Relaxed structures from a DFT study of Os on Ga's site in Ga2O3 (C2/m)

They can include metastable forms and reference structures, such as a clean host or a free molecule. Learned potentials proposed many of the starting structures, and made any amorphous part.

A periodic cell (Ga67O102Os, charge +2, net moment 3 μB), relaxed in HSE06:
170
Lattice="-3.3664 -4.563 -11.2802 -1.3865 -12.168 5.6401 -10.8923 6.084 -5.6401" pbc="T T T"
Ga -13.567 1.518 -15.259
O -13.101 -4.562 -13.481
O -13.109 -1.519 -13.484
O -13.098 1.525 -13.487
Ga -10.195 -3.045 -12.937
Ga -10.192 -0.011 -12.941
O -9.199 -1.525 -12.65
O -9.213 -4.569 -12.637
Ga -13.447 -6.078 -12.324
Ga -13.423 -3.042 -12.327
Ga -13.421 0.004 -12.33
O -11.547 -6.086 -11.632
O -5.414 -4.572 -11.643
O -11.537 -3.044 -11.639
O -11.534 0.007 -11.647
O -13.614 -7.605 -10.911
O -7.462 -6.094 -10.929
O -13.596 -4.566 -10.916
O -7.459 -3.048 -10.924
O -13.586 -1.519 -10.921
Ga -5.568 -6.088 -10.25
Ga -11.714 -10.652 -10.24
Ga -11.734 -7.602 -10.245
Ga -11.711 -4.555 -10.239
Ga -5.58 -3.06 -10.228
Ga -11.701 -1.52 -10.231
Ga -11.712 1.517 -10.232
O -9.811 -7.606 -9.886
O -3.663 -6.088 -9.904
O -9.791 -4.558 -9.879
O -9.788 -1.516 -9.909
O -9.784 1.525 -9.93
Ga -8.825 -9.127 -9.693
Ga -8.826 -6.085 -9.693
Ga -8.798 -3.031 -9.628
Ga -8.809 0.003 -9.61
O -12.037 -12.163 -9.073
O -12.041 -9.124 -9.078
O -5.938 -7.609 -9.086
O -12.044 -6.084 -9.076
O -5.942 -4.584 -9.07
O -12.04 -3.043 -9.072
O -5.925 -1.537 -9.07
O -12.037 0.001 -9.075
O -12.033 3.041 -9.078
O -8.337 -12.187 -7.856
O -8.408 -9.077 -7.838
O -8.411 -6.13 -7.838
O -8.34 -3.022 -7.848
O -8.339 0.018 -7.843
Ga -5.38 -7.606 -7.354
Ga -5.455 -13.687 -7.3
Ga -5.452 -10.645 -7.306
Ga -11.635 -9.166 -7.31
Ga -11.638 -6.043 -7.308
Ga -5.458 -4.57 -7.303
Ga -11.589 -3.029 -7.297
Ga -5.463 -1.529 -7.294
Ga -11.585 0.006 -7.297
Ga -11.588 3.046 -7.298
O -4.474 -12.162 -7.003
O -10.58 -10.642 -7.015
O -4.457 -9.131 -6.999
O -10.606 -7.604 -7.027
O -4.457 -6.079 -7
O -10.587 -4.565 -7.01
O -4.48 -3.052 -7.003
O -10.594 -1.515 -7.006
O -10.594 1.528 -7.014
O -10.597 4.567 -7.022
Ga -8.676 -13.725 -6.698
Ga -8.691 -10.746 -6.671
Ga -8.7 -4.463 -6.666
Ga -2.562 -3.043 -6.69
Ga -8.686 -1.485 -6.685
Ga -8.686 1.532 -6.674
Os -8.699 -7.604 -6.641
O -6.815 -7.601 -6.076
O -6.802 -13.684 -6.002
O -6.829 -10.597 -6.017
O -12.936 -9.121 -6.006
O -12.94 -6.091 -6.005
O -6.833 -4.612 -6.013
O -6.807 -1.531 -5.995
O -6.801 1.525 -5.996
O -8.846 -12.16 -5.271
O -8.869 -9.061 -5.288
O -8.873 -6.144 -5.288
O -2.701 -4.56 -5.281
O -8.855 -3.048 -5.264
O -2.719 -1.526 -5.279
O -8.851 0.005 -5.272
O -8.845 3.05 -5.276
Ga -6.961 -12.199 -4.576
Ga -13.123 -7.603 -4.59
Ga -6.963 -3.016 -4.577
Ga -6.965 0.011 -4.582
Ga -6.953 3.043 -4.588
Ga -6.903 -9.171 -4.542
Ga -6.904 -6.044 -4.545
O -5.059 -15.219 -4.267
O -5.056 -12.165 -4.273
O -5.021 -9.129 -4.283
O -11.188 -7.6 -4.308
O -5.022 -6.09 -4.283
O -11.18 -4.555 -4.287
O -5.056 -3.054 -4.272
O -11.19 -1.511 -4.265
O -5.053 -0.004 -4.273
O -11.187 1.526 -4.262
Ga -4.075 -13.695 -3.98
Ga -4.04 -10.661 -3.98
Ga -4.024 -7.61 -3.983
Ga -4.039 -4.559 -3.988
Ga -10.209 -3.029 -3.963
Ga -4.07 -1.526 -3.989
Ga -10.196 0.006 -3.975
Ga -10.189 3.043 -3.982
Ga -10.242 -9.117 -3.939
Ga -10.248 -6.079 -3.939
O -7.266 -7.606 -3.473
O -7.313 -10.658 -3.434
O -7.313 -4.556 -3.434
O -7.306 -1.514 -3.427
O -7.297 1.527 -3.428
O -3.607 -13.693 -2.207
O -3.592 -10.657 -2.207
O -9.72 -9.112 -2.201
O -3.591 -7.612 -2.209
O -9.725 -6.081 -2.199
O -3.594 -4.571 -2.213
O -9.74 -3.039 -2.195
O -3.596 -1.53 -2.218
O -3.586 1.505 -2.218
Ga -6.839 -7.607 -1.666
Ga -6.845 -4.559 -1.652
Ga -6.842 -1.52 -1.656
Ga -6.846 -10.653 -1.648
O -5.862 -12.175 -1.377
O -5.852 -9.13 -1.398
O -5.854 -6.083 -1.385
O -11.992 -4.561 -1.374
O -5.853 -3.043 -1.361
Ga -3.933 -9.134 -1.053
Ga -3.931 -6.094 -1.061
Ga -3.928 -3.048 -1.071
Ga -3.93 -0.011 -1.065
Ga -3.951 -12.173 -1.049
Ga -10.076 -7.598 -1.026
Ga -10.084 -4.557 -1.035
O -2.041 -9.132 -0.365
O -8.177 -7.597 -0.366
O -2.043 -6.081 -0.364
O -8.184 -4.561 -0.354
O -2.045 -3.044 -0.369
O -4.097 -4.564 0.349
O -4.1 -10.652 0.355
O -4.095 -7.606 0.351
O -10.239 -6.082 0.366
Ga -2.218 -10.637 1.048
Ga -2.21 -7.6 1.046
Ga -2.199 -4.568 1.029
O -6.426 -9.131 1.362
O -6.423 -6.089 1.39
Ga -5.433 -7.619 1.645
Ga -5.445 -10.656 1.65
O -2.531 -12.164 2.201
O -2.544 -9.12 2.204
O -2.57 -6.071 2.207
Ga -2.089 -12.166 3.983

A periodic cell (Ga67O102Os, charge +1, net moment 2 μB), relaxed in HSE06:
170
Lattice="-3.3664 -4.563 -11.2802 -1.3865 -12.168 5.6401 -10.8923 6.084 -5.6401" pbc="T T T"
Ga -13.562 1.519 -15.259
O -13.104 -4.563 -13.484
O -13.11 -1.52 -13.485
O -13.099 1.523 -13.484
Ga -10.202 -3.048 -12.94
Ga -10.208 -0.016 -12.944
O -9.212 -1.529 -12.652
O -9.215 -4.567 -12.646
Ga -13.442 -6.082 -12.326
Ga -13.432 -3.043 -12.327
Ga -13.432 0.002 -12.327
O -11.547 -6.086 -11.64
O -5.41 -4.568 -11.642
O -11.546 -3.044 -11.644
O -11.548 -0.001 -11.644
O -13.605 -7.606 -10.914
O -7.462 -6.087 -10.921
O -13.6 -4.564 -10.917
O -7.462 -3.047 -10.918
O -13.599 -1.52 -10.919
Ga -11.711 -10.652 -10.24
Ga -11.716 -7.603 -10.242
Ga -5.57 -6.084 -10.244
Ga -11.71 -4.556 -10.24
Ga -5.574 -3.051 -10.23
Ga -11.71 -1.519 -10.233
Ga -11.712 1.519 -10.232
O -9.798 -7.605 -9.887
O -3.66 -6.087 -9.906
O -9.796 -4.559 -9.901
O -9.797 -1.518 -9.911
O -9.793 1.521 -9.917
Ga -8.812 -9.13 -9.645
Ga -8.812 -6.081 -9.646
Ga -8.807 -3.036 -9.625
Ga -8.81 -0.002 -9.617
O -12.048 -12.171 -9.08
O -12.047 -9.125 -9.081
O -5.931 -7.607 -9.084
O -12.049 -6.084 -9.08
O -5.922 -4.573 -9.071
O -12.052 -3.039 -9.078
O -5.913 -1.53 -9.073
O -12.048 0.003 -9.075
O -12.034 3.045 -9.078
O -8.347 -12.19 -7.85
O -8.395 -9.155 -7.835
O -8.396 -6.054 -7.835
O -8.348 -3.019 -7.847
O -8.348 0.012 -7.845
Ga -5.451 -13.69 -7.299
Ga -5.45 -10.651 -7.3
Ga -11.624 -9.161 -7.311
Ga -5.407 -7.605 -7.339
Ga -11.625 -6.048 -7.31
Ga -5.452 -4.561 -7.299
Ga -11.602 -3.025 -7.301
Ga -5.456 -1.523 -7.298
Ga -11.592 0.008 -7.299
Ga -11.59 3.046 -7.299
O -4.465 -12.169 -7.008
O -10.61 -10.658 -7.014
O -4.462 -9.129 -7.003
O -10.616 -7.605 -7.027
O -4.462 -6.081 -7.004
O -10.614 -4.551 -7.012
O -4.467 -3.043 -7.007
O -10.604 -1.513 -7.01
O -10.6 1.527 -7.012
O -10.598 4.566 -7.018
Ga -8.685 -13.714 -6.689
Ga -8.697 -10.715 -6.675
Ga -8.702 -4.495 -6.674
Ga -2.555 -3.041 -6.686
Ga -8.691 -1.497 -6.685
Ga -8.689 1.527 -6.681
Os -8.7 -7.605 -6.628
O -6.81 -7.604 -6.051
O -6.797 -13.692 -6.002
O -6.795 -10.641 -5.998
O -12.935 -9.122 -6.004
O -12.937 -6.088 -6.003
O -6.798 -4.57 -5.997
O -6.8 -1.52 -6.001
O -6.8 1.522 -5.999
O -8.849 -12.177 -5.275
O -8.856 -9.162 -5.291
O -8.858 -6.047 -5.291
O -2.706 -4.56 -5.278
O -8.853 -3.032 -5.272
O -2.711 -1.522 -5.276
O -8.852 0.005 -5.275
O -8.849 3.045 -5.279
Ga -6.953 -12.189 -4.59
Ga -6.929 -9.172 -4.558
Ga -13.102 -7.603 -4.593
Ga -6.93 -6.041 -4.559
Ga -6.956 -3.023 -4.591
Ga -6.961 0.005 -4.589
Ga -6.957 3.039 -4.594
O -5.047 -15.215 -4.267
O -5.044 -12.17 -4.266
O -5.034 -9.128 -4.274
O -11.166 -7.602 -4.301
O -5.035 -6.087 -4.276
O -11.182 -4.555 -4.275
O -5.046 -3.045 -4.267
O -11.189 -1.514 -4.267
O -5.047 -0.002 -4.27
O -11.188 1.525 -4.264
Ga -4.059 -13.694 -3.978
Ga -4.045 -10.655 -3.978
Ga -10.212 -9.128 -3.961
Ga -4.041 -7.608 -3.98
Ga -10.214 -6.073 -3.96
Ga -4.047 -4.56 -3.983
Ga -10.201 -3.031 -3.973
Ga -4.058 -1.521 -3.982
Ga -10.198 0.004 -3.978
Ga -10.191 3.042 -3.983
O -7.291 -7.606 -3.471
O -7.305 -10.664 -3.427
O -7.305 -4.548 -3.427
O -7.299 -1.516 -3.432
O -7.299 1.523 -3.433
O -3.596 -13.69 -2.204
O -3.593 -10.651 -2.203
O -9.727 -9.119 -2.204
O -3.596 -7.608 -2.206
O -9.727 -6.081 -2.202
O -3.597 -4.567 -2.208
O -9.737 -3.04 -2.201
O -3.594 -1.526 -2.209
O -3.591 1.509 -2.21
Ga -6.846 -7.606 -1.674
Ga -6.839 -4.558 -1.651
Ga -6.839 -1.521 -1.659
Ga -6.841 -10.653 -1.648
O -5.853 -12.172 -1.37
O -5.854 -9.125 -1.391
O -5.855 -6.086 -1.388
O -11.988 -4.563 -1.372
O -5.85 -3.041 -1.361
Ga -3.937 -6.089 -1.052
Ga -3.932 -3.045 -1.056
Ga -3.934 -0.007 -1.052
Ga -3.942 -12.171 -1.045
Ga -3.938 -9.128 -1.047
Ga -10.075 -7.601 -1.037
Ga -10.078 -4.558 -1.04
O -2.048 -9.124 -0.362
O -8.181 -7.603 -0.371
O -2.046 -6.081 -0.363
O -8.182 -4.561 -0.358
O -2.044 -3.043 -0.366
O -4.098 -10.649 0.361
O -4.1 -7.604 0.358
O -10.236 -6.084 0.364
O -4.099 -4.565 0.356
Ga -2.211 -10.639 1.048
Ga -2.211 -7.602 1.048
Ga -2.205 -4.567 1.035
O -6.43 -9.132 1.363
O -6.429 -6.088 1.372
Ga -5.443 -10.652 1.658
Ga -5.443 -7.614 1.653
O -2.529 -12.167 2.202
O -2.545 -9.123 2.206
O -2.556 -6.077 2.208
Ga -2.086 -12.166 3.982

A periodic cell (Ga67O102Os, net moment 1 μB), relaxed in HSE06:
170
Lattice="-3.3664 -4.563 -11.2802 -1.3865 -12.168 5.6401 -10.8923 6.084 -5.6401" pbc="T T T"
Ga -13.559 1.518 -15.26
O -13.104 -4.564 -13.489
O -13.108 -1.522 -13.486
O -13.101 1.52 -13.484
Ga -10.206 -3.049 -12.943
Ga -10.21 -0.013 -12.944
O -9.214 -4.566 -12.654
O -9.218 -1.53 -12.652
Ga -13.438 -6.086 -12.331
Ga -13.441 -3.044 -12.329
Ga -13.44 0 -12.326
O -11.549 -6.087 -11.651
O -5.408 -4.565 -11.642
O -11.552 -3.042 -11.649
O -11.553 -0.005 -11.645
O -13.601 -7.608 -10.921
O -7.465 -6.083 -10.914
O -13.603 -4.562 -10.923
O -7.462 -3.047 -10.915
O -13.604 -1.52 -10.919
Ga -11.715 -10.655 -10.241
Ga -11.712 -7.606 -10.237
Ga -5.573 -6.083 -10.231
Ga -11.714 -4.556 -10.244
Ga -5.566 -3.044 -10.233
Ga -11.714 -1.517 -10.237
Ga -11.712 1.522 -10.235
O -9.797 -7.606 -9.902
O -3.657 -6.085 -9.909
O -9.803 -4.556 -9.922
O -9.801 -1.519 -9.914
O -9.799 1.517 -9.911
Ga -8.816 -9.134 -9.619
Ga -8.816 -6.079 -9.621
Ga -8.813 -3.039 -9.623
Ga -8.809 -0.003 -9.622
O -12.055 -12.176 -9.079
O -12.064 -9.136 -9.091
O -5.914 -7.605 -9.072
O -12.064 -6.075 -9.092
O -5.9 -4.561 -9.075
O -12.057 -3.036 -9.081
O -5.901 -1.523 -9.075
O -12.054 0.004 -9.077
O -12.039 3.047 -9.077
O -8.342 -9.203 -7.855
O -8.344 -6.009 -7.856
O -8.351 -3.015 -7.85
O -8.351 -12.196 -7.847
O -8.352 0.009 -7.847
Ga -5.449 -13.691 -7.299
Ga -5.45 -10.652 -7.298
Ga -11.614 -9.151 -7.316
Ga -5.438 -7.605 -7.304
Ga -11.615 -6.06 -7.317
Ga -5.45 -4.559 -7.298
Ga -11.6 -3.03 -7.304
Ga -5.448 -1.52 -7.3
Ga -11.597 0.006 -7.301
Ga -11.595 3.044 -7.298
O -10.66 -7.605 -7.06
O -4.459 -12.172 -7.013
O -10.615 -10.66 -7.014
O -4.463 -9.129 -7.009
O -4.462 -6.081 -7.008
O -10.616 -4.55 -7.016
O -4.458 -3.039 -7.011
O -10.608 -1.512 -7.014
O -10.606 1.524 -7.011
O -10.602 4.563 -7.015
Ga -8.688 -13.707 -6.683
Ga -8.69 -10.689 -6.684
Ga -8.691 -4.522 -6.687
Ga -2.549 -3.042 -6.683
Ga -8.691 -1.505 -6.686
Ga -8.691 1.525 -6.686
Os -8.696 -7.606 -6.616
O -6.791 -13.698 -6.002
O -6.779 -10.668 -5.992
O -12.94 -9.131 -6.002
O -6.759 -7.605 -5.968
O -12.939 -6.079 -6.001
O -6.78 -4.543 -5.995
O -6.794 -1.512 -6.005
O -6.797 1.521 -6.003
O -8.848 -12.187 -5.275
O -8.835 -9.204 -5.268
O -8.836 -6.006 -5.269
O -2.71 -4.561 -5.275
O -8.849 -3.023 -5.279
O -2.706 -1.519 -5.273
O -8.852 0.005 -5.278
O -8.852 3.04 -5.279
Ga -6.947 -12.176 -4.595
Ga -6.936 -9.148 -4.573
Ga -13.09 -7.604 -4.598
Ga -6.938 -6.063 -4.574
Ga -6.95 -3.035 -4.598
Ga -6.957 0 -4.595
Ga -6.961 3.037 -4.595
O -5.037 -15.212 -4.269
O -5.032 -12.173 -4.263
O -5.03 -9.13 -4.256
O -11.161 -7.605 -4.295
O -5.031 -6.081 -4.257
O -11.184 -4.557 -4.271
O -5.036 -3.037 -4.265
O -11.184 -1.519 -4.273
O -5.042 0 -4.268
O -11.186 1.522 -4.269
Ga -4.046 -13.694 -3.977
Ga -4.043 -10.653 -3.975
Ga -10.195 -9.135 -3.977
Ga -4.045 -7.605 -3.974
Ga -10.195 -6.074 -3.978
Ga -4.048 -4.557 -3.974
Ga -10.194 -3.037 -3.983
Ga -4.049 -1.517 -3.977
Ga -10.198 0.002 -3.983
Ga -10.195 3.041 -3.982
O -7.286 -10.66 -3.425
O -7.302 -7.605 -3.438
O -7.288 -4.55 -3.428
O -7.293 -1.52 -3.438
O -7.299 1.517 -3.437
O -3.589 -13.69 -2.201
O -3.591 -10.648 -2.199
O -9.738 -9.125 -2.205
O -3.593 -7.604 -2.199
O -9.737 -6.084 -2.206
O -3.593 -4.561 -2.199
O -9.736 -3.043 -2.209
O -3.592 -1.523 -2.202
O -3.594 1.511 -2.204
Ga -6.841 -7.605 -1.662
Ga -6.833 -4.56 -1.653
Ga -6.837 -1.523 -1.663
Ga -6.833 -10.65 -1.65
O -5.845 -12.17 -1.364
O -5.849 -9.124 -1.371
O -5.849 -6.085 -1.375
O -11.987 -4.565 -1.372
O -5.846 -3.04 -1.364
Ga -3.934 -12.169 -1.041
Ga -3.935 -9.125 -1.042
Ga -10.076 -7.604 -1.047
Ga -3.936 -6.083 -1.042
Ga -10.073 -4.562 -1.048
Ga -3.934 -3.042 -1.041
Ga -3.934 -0.006 -1.043
O -2.047 -9.121 -0.362
O -8.186 -7.608 -0.367
O -2.046 -6.081 -0.362
O -8.183 -4.564 -0.367
O -2.044 -3.041 -0.359
O -4.098 -10.645 0.368
O -4.099 -7.604 0.367
O -10.239 -6.09 0.359
O -4.101 -4.563 0.366
Ga -2.206 -10.644 1.047
Ga -2.207 -7.605 1.048
Ga -2.21 -4.565 1.049
O -6.434 -9.131 1.368
O -6.437 -6.093 1.36
Ga -5.442 -10.648 1.663
Ga -5.447 -7.61 1.66
O -2.53 -12.171 2.203
O -2.542 -9.127 2.206
O -2.538 -6.087 2.206
Ga -2.085 -12.168 3.981

A periodic cell (Ga67O102Os, charge +2, net moment 3 μB), relaxed in DD-r2SCAN (26.5% exact exchange):
170
Lattice="-3.3153 -4.5262 -11.2031 -1.3831 -12.0698 5.6015 -10.7797 6.0349 -5.6015" pbc="T T T"
Ga -13.407 1.507 -15.153
O -12.945 -4.525 -13.389
O -12.953 -1.506 -13.391
O -12.94 1.515 -13.393
Ga -10.078 -0.01 -12.851
Ga -10.081 -3.02 -12.849
O -9.102 -4.532 -12.554
O -9.089 -1.512 -12.565
Ga -13.296 -6.029 -12.239
Ga -13.272 -3.017 -12.241
Ga -13.27 0.006 -12.243
O -5.34 -4.534 -11.558
O -11.405 -3.018 -11.555
O -11.402 0.008 -11.562
O -11.414 -6.037 -11.549
O -7.375 -6.044 -10.857
O -7.373 -3.023 -10.852
O -13.469 -7.542 -10.839
O -13.45 -4.528 -10.845
O -13.441 -1.506 -10.849
Ga -11.587 -10.566 -10.17
Ga -11.606 -7.54 -10.175
Ga -5.5 -6.039 -10.178
Ga -11.584 -4.517 -10.17
Ga -5.511 -3.034 -10.158
Ga -11.575 -1.507 -10.161
Ga -11.585 1.506 -10.161
O -9.677 1.513 -9.858
O -9.702 -7.544 -9.812
O -3.614 -6.038 -9.831
O -9.684 -4.519 -9.81
O -9.681 -1.503 -9.838
Ga -8.722 -9.055 -9.626
Ga -8.722 -6.033 -9.627
Ga -8.694 -3.005 -9.562
Ga -8.704 0.003 -9.543
O -11.917 -12.065 -9.01
O -11.921 -9.05 -9.017
O -5.876 -7.546 -9.019
O -11.924 -6.033 -9.015
O -5.879 -4.546 -9.006
O -11.919 -3.017 -9.008
O -5.861 -1.524 -9.007
O -11.917 0.002 -9.011
O -11.91 3.018 -9.014
O -8.238 -12.089 -7.802
O -8.307 -9.011 -7.788
O -8.309 -6.072 -7.787
O -8.241 -2.996 -7.794
O -8.239 0.018 -7.789
Ga -5.391 -10.56 -7.254
Ga -11.523 -9.093 -7.262
Ga -5.315 -7.543 -7.301
Ga -11.527 -5.992 -7.26
Ga -5.398 -4.53 -7.251
Ga -5.394 -13.576 -7.25
Ga -11.473 -3.004 -7.247
Ga -5.404 -1.515 -7.244
Ga -11.469 0.007 -7.246
Ga -11.471 3.021 -7.246
O -4.416 -12.064 -6.957
O -10.468 -10.554 -6.969
O -4.399 -9.059 -6.953
O -10.5 -7.542 -6.984
O -4.398 -6.027 -6.954
O -10.476 -4.529 -6.965
O -4.422 -3.025 -6.957
O -10.48 -1.503 -6.96
O -10.48 1.516 -6.967
O -10.482 4.531 -6.975
Ga -8.581 -13.614 -6.65
Ga -8.598 -10.659 -6.626
Os -8.604 -7.542 -6.599
Ga -8.606 -4.426 -6.621
Ga -2.524 -3.017 -6.642
Ga -8.592 -1.472 -6.638
Ga -8.591 1.52 -6.627
O -6.724 -13.573 -5.956
O -6.75 -10.513 -5.971
O -12.802 -9.045 -5.959
O -6.732 -7.54 -6.027
O -12.806 -6.04 -5.958
O -6.755 -4.573 -5.968
O -6.73 -1.518 -5.951
O -6.724 1.513 -5.951
O -8.777 -8.995 -5.253
O -8.781 -6.087 -5.253
O -8.756 -12.063 -5.238
O -2.668 -4.522 -5.247
O -8.765 -3.021 -5.232
O -2.687 -1.513 -5.245
O -8.761 0.006 -5.239
O -8.755 3.026 -5.242
Ga -12.991 -7.541 -4.558
Ga -6.893 0.011 -4.551
Ga -6.882 3.018 -4.556
Ga -6.888 -12.1 -4.546
Ga -6.832 -9.097 -4.51
Ga -6.834 -5.994 -4.513
Ga -6.892 -2.991 -4.547
O -11.073 -7.538 -4.277
O -11.069 -4.517 -4.254
O -5.005 -15.094 -4.233
O -5.002 -12.066 -4.24
O -4.967 -9.055 -4.25
O -4.969 -6.04 -4.25
O -5.003 -3.03 -4.239
O -11.08 -1.497 -4.232
O -5 -0.005 -4.24
O -11.077 1.516 -4.228
Ga -4.024 -13.583 -3.951
Ga -3.989 -10.574 -3.951
Ga -3.973 -7.548 -3.954
Ga -3.988 -4.523 -3.958
Ga -4.02 -1.514 -3.96
Ga -10.08 3.02 -3.953
Ga -10.133 -9.045 -3.91
Ga -10.138 -6.027 -3.91
Ga -10.1 -3.002 -3.936
Ga -10.088 0.008 -3.946
O -7.246 -10.572 -3.409
O -7.201 -7.544 -3.448
O -7.247 -4.518 -3.409
O -7.239 -1.501 -3.403
O -7.231 1.515 -3.403
O -3.559 -13.58 -2.191
O -3.544 -10.57 -2.19
O -9.615 -9.038 -2.184
O -3.544 -7.55 -2.192
O -9.62 -6.031 -2.183
O -3.547 -4.533 -2.197
O -9.635 -3.014 -2.18
O -3.55 -1.517 -2.202
O -3.54 1.493 -2.202
Ga -6.778 -7.545 -1.655
Ga -6.784 -10.567 -1.636
Ga -6.783 -4.521 -1.642
Ga -6.78 -1.507 -1.645
O -5.801 -12.076 -1.369
O -5.793 -9.055 -1.391
O -5.795 -6.033 -1.379
O -11.873 -4.525 -1.367
O -5.793 -3.018 -1.353
Ga -3.89 -6.044 -1.052
Ga -3.888 -3.023 -1.062
Ga -3.889 -0.01 -1.056
Ga -3.91 -12.074 -1.039
Ga -3.893 -9.059 -1.044
Ga -9.977 -7.536 -1.017
Ga -9.984 -4.519 -1.026
O -2.019 -9.057 -0.358
O -8.097 -7.536 -0.359
O -2.02 -6.032 -0.356
O -2.022 -3.019 -0.36
O -8.103 -4.524 -0.348
O -4.06 -7.544 0.346
O -4.061 -4.526 0.344
O -4.065 -10.565 0.351
O -10.145 -6.032 0.361
Ga -2.2 -10.551 1.042
Ga -2.193 -7.537 1.04
Ga -2.183 -4.53 1.024
O -6.371 -9.058 1.356
O -6.369 -6.042 1.382
Ga -5.392 -10.57 1.641
Ga -5.381 -7.559 1.635
O -2.517 -12.065 2.188
O -2.533 -9.046 2.19
O -2.559 -6.021 2.195
Ga -2.081 -12.068 3.957

A periodic cell (Ga67O102Os, charge +1, net moment 2 μB), relaxed in DD-r2SCAN (26.5% exact exchange):
170
Lattice="-3.3153 -4.5262 -11.2031 -1.3831 -12.0698 5.6015 -10.7797 6.0349 -5.6015" pbc="T T T"
Ga -13.402 1.507 -15.153
O -12.948 -4.526 -13.392
O -12.954 -1.507 -13.392
O -12.942 1.512 -13.392
Ga -10.088 -3.023 -12.852
Ga -10.094 -0.016 -12.855
O -9.103 -4.53 -12.563
O -9.1 -1.517 -12.568
Ga -13.292 -6.033 -12.241
Ga -13.282 -3.019 -12.242
Ga -13.281 0.003 -12.241
O -11.415 -6.037 -11.557
O -5.336 -4.531 -11.558
O -11.415 -3.018 -11.56
O -11.416 -0.001 -11.56
O -7.375 -6.038 -10.85
O -13.46 -7.544 -10.843
O -13.455 -4.527 -10.846
O -7.374 -3.023 -10.847
O -13.454 -1.507 -10.848
Ga -11.585 -10.567 -10.171
Ga -11.588 -7.542 -10.172
Ga -5.502 -6.035 -10.173
Ga -11.584 -4.519 -10.171
Ga -5.504 -3.026 -10.16
Ga -11.583 -1.506 -10.163
Ga -11.585 1.507 -10.161
O -9.689 -7.544 -9.814
O -3.611 -6.037 -9.834
O -9.689 -4.521 -9.832
O -9.689 -1.506 -9.841
O -9.685 1.508 -9.846
Ga -8.708 -9.058 -9.58
Ga -8.707 -6.03 -9.581
Ga -8.702 -3.01 -9.558
Ga -8.705 -0.002 -9.55
O -11.926 -12.072 -9.016
O -11.927 -9.052 -9.02
O -5.869 -7.545 -9.019
O -11.929 -6.033 -9.02
O -5.858 -4.536 -9.008
O -11.931 -3.014 -9.015
O -5.849 -1.518 -9.01
O -11.927 0.003 -9.012
O -11.912 3.021 -9.015
O -8.247 -12.094 -7.797
O -8.289 -9.09 -7.786
O -8.291 -5.996 -7.786
O -8.248 -2.993 -7.794
O -8.247 0.013 -7.791
Ga -11.511 -9.088 -7.263
Ga -5.343 -7.544 -7.287
Ga -11.512 -5.998 -7.262
Ga -11.484 -3 -7.251
Ga -5.392 -13.579 -7.249
Ga -5.39 -10.565 -7.25
Ga -5.393 -4.523 -7.249
Ga -5.397 -1.51 -7.248
Ga -11.475 0.008 -7.249
Ga -11.473 3.022 -7.248
O -4.408 -12.071 -6.963
O -10.496 -10.57 -6.968
O -4.404 -9.056 -6.958
O -10.511 -7.543 -6.986
O -4.403 -6.03 -6.959
O -10.5 -4.515 -6.967
O -4.411 -3.018 -6.962
O -10.489 -1.5 -6.964
O -10.486 1.515 -6.965
O -10.483 4.529 -6.972
Ga -8.589 -13.604 -6.642
Ga -8.601 -10.631 -6.63
Os -8.605 -7.543 -6.585
Ga -8.606 -4.456 -6.629
Ga -2.518 -3.015 -6.638
Ga -8.596 -1.483 -6.638
Ga -8.594 1.515 -6.634
O -6.719 -13.582 -5.957
O -6.719 -10.556 -5.953
O -12.801 -9.048 -5.957
O -6.725 -7.542 -6.002
O -12.803 -6.038 -5.957
O -6.721 -4.531 -5.952
O -6.723 -1.507 -5.956
O -6.722 1.51 -5.954
O -8.764 -9.094 -5.253
O -8.766 -5.991 -5.253
O -8.758 -12.08 -5.242
O -2.674 -4.523 -5.244
O -8.763 -3.006 -5.24
O -2.678 -1.509 -5.242
O -8.762 0.006 -5.242
O -8.759 3.021 -5.245
Ga -6.881 -12.091 -4.559
Ga -12.971 -7.541 -4.562
Ga -6.884 -2.998 -4.56
Ga -6.889 0.005 -4.557
Ga -6.885 3.015 -4.562
Ga -6.857 -9.098 -4.526
Ga -6.859 -5.992 -4.528
O -11.052 -7.54 -4.271
O -4.994 -15.092 -4.234
O -4.99 -12.071 -4.234
O -4.981 -9.054 -4.241
O -4.982 -6.038 -4.243
O -11.072 -4.517 -4.243
O -4.993 -3.02 -4.235
O -11.078 -1.501 -4.235
O -4.994 -0.002 -4.238
O -11.077 1.514 -4.231
Ga -3.994 -10.569 -3.95
Ga -3.99 -7.546 -3.952
Ga -3.997 -4.523 -3.954
Ga -4.008 -1.509 -3.954
Ga -10.082 3.018 -3.954
Ga -4.008 -13.583 -3.95
Ga -10.103 -9.056 -3.932
Ga -10.106 -6.022 -3.931
Ga -10.093 -3.005 -3.945
Ga -10.09 0.005 -3.95
O -7.237 -10.578 -3.402
O -7.226 -7.544 -3.446
O -7.237 -4.51 -3.403
O -7.233 -1.504 -3.408
O -7.233 1.511 -3.409
O -3.549 -13.579 -2.188
O -3.547 -10.565 -2.188
O -9.623 -9.045 -2.187
O -3.549 -7.546 -2.19
O -9.623 -6.032 -2.186
O -3.551 -4.53 -2.193
O -9.633 -3.016 -2.187
O -3.547 -1.514 -2.194
O -3.545 1.496 -2.194
Ga -6.784 -7.545 -1.663
Ga -6.778 -10.567 -1.636
Ga -6.776 -4.521 -1.639
Ga -6.776 -1.509 -1.648
O -5.793 -12.074 -1.363
O -5.794 -9.051 -1.384
O -5.795 -6.037 -1.382
O -11.87 -4.526 -1.365
O -5.79 -3.016 -1.353
Ga -3.902 -12.072 -1.036
Ga -3.897 -9.054 -1.039
Ga -9.976 -7.539 -1.028
Ga -3.896 -6.04 -1.044
Ga -9.979 -4.521 -1.032
Ga -3.891 -3.02 -1.048
Ga -3.892 -0.007 -1.044
O -2.026 -9.05 -0.355
O -8.101 -7.541 -0.364
O -2.024 -6.032 -0.356
O -8.101 -4.524 -0.351
O -2.022 -3.018 -0.358
O -4.063 -10.563 0.356
O -4.065 -7.543 0.353
O -10.143 -6.035 0.358
O -4.064 -4.528 0.35
Ga -2.193 -10.553 1.041
Ga -2.193 -7.54 1.041
Ga -2.188 -4.53 1.029
O -6.374 -9.059 1.357
O -6.373 -6.041 1.364
Ga -5.39 -10.566 1.647
Ga -5.39 -7.553 1.642
O -2.515 -12.069 2.188
O -2.533 -9.049 2.192
O -2.544 -6.028 2.194
Ga -2.078 -12.068 3.955
